Relaxed structures from a DFT study of the gas-phase addition MoO2(acac)2 + H2O → MoO(acac)2(OH)2; acac: acetylacetonate

They can include metastable forms and fragments. Learned potentials proposed many of the starting structures.

A free molecule (10 C, 16 H, 1 Mo and 7 O atoms, singlet), relaxed in ωB97X-D3(BJ):
34
pbc="F F F"
Mo 0.187 -1.839 1.16
C 2.754 1.964 0.757
H 2.268 2.879 0.385
H 3.34 1.496 -0.044
H 3.426 2.26 1.579
C 1.717 0.999 1.276
O 1.765 -0.187 0.877
C 0.751 1.485 2.21
H 0.779 2.543 2.474
C -0.153 0.673 2.863
C -1.086 1.213 3.909
H -0.925 2.282 4.098
H -0.948 0.646 4.843
H -2.122 1.048 3.576
O -0.277 -0.604 2.658
C -0.383 1.305 -1.3
H -0.521 1.853 -0.357
H -0.905 1.799 -2.128
H 0.688 1.303 -1.559
C -0.857 -0.108 -1.116
O -0.876 -0.538 0.144
C -1.243 -0.952 -2.116
H -1.645 -1.926 -1.82
C -1.254 -0.616 -3.555
C -1.923 -1.638 -4.455
H -1.437 -2.621 -4.339
H -1.86 -1.313 -5.501
H -2.979 -1.762 -4.164
O -0.759 0.402 -4.016
O 1.654 -2.582 2.043
H 2.5 -2.136 1.896
O 0.769 -2.406 -0.511
H 0.504 -1.96 -1.336
O -0.949 -2.964 1.567

The reactants' complex (10 C, 16 H, 1 Mo and 7 O atoms, singlet), relaxed in ωB97X-D3(BJ):
34
pbc="F F F"
Mo -1.649 0.537 1.105
C -1.787 -3.782 1.058
H -1.421 -3.829 2.095
H -1.37 -4.616 0.48
H -2.884 -3.868 1.095
C -1.421 -2.446 0.476
O -1.921 -1.445 1.12
C -0.63 -2.354 -0.661
H -0.28 -3.279 -1.118
C -0.337 -1.128 -1.31
C 0.424 -1.119 -2.609
H -0.172 -0.586 -3.367
H 1.352 -0.543 -2.467
H 0.666 -2.127 -2.967
O -0.688 -0.005 -0.858
C 0.828 3.858 -0.089
H 0.359 3.869 -1.087
H 0.31 4.602 0.534
H 1.893 4.109 -0.169
C 0.61 2.491 0.488
O -0.63 2.212 0.722
C 1.669 1.625 0.729
H 2.677 1.97 0.506
C 1.5 0.354 1.33
C 2.705 -0.485 1.672
H 2.605 -1.464 1.18
H 2.712 -0.665 2.758
H 3.649 -0.012 1.372
O 0.378 -0.142 1.618
O -3.006 0.993 0.238
O -2.046 0.804 2.702
O -1.141 2.338 -2.474
H -2.014 2.592 -2.149
H -0.942 1.541 -1.955
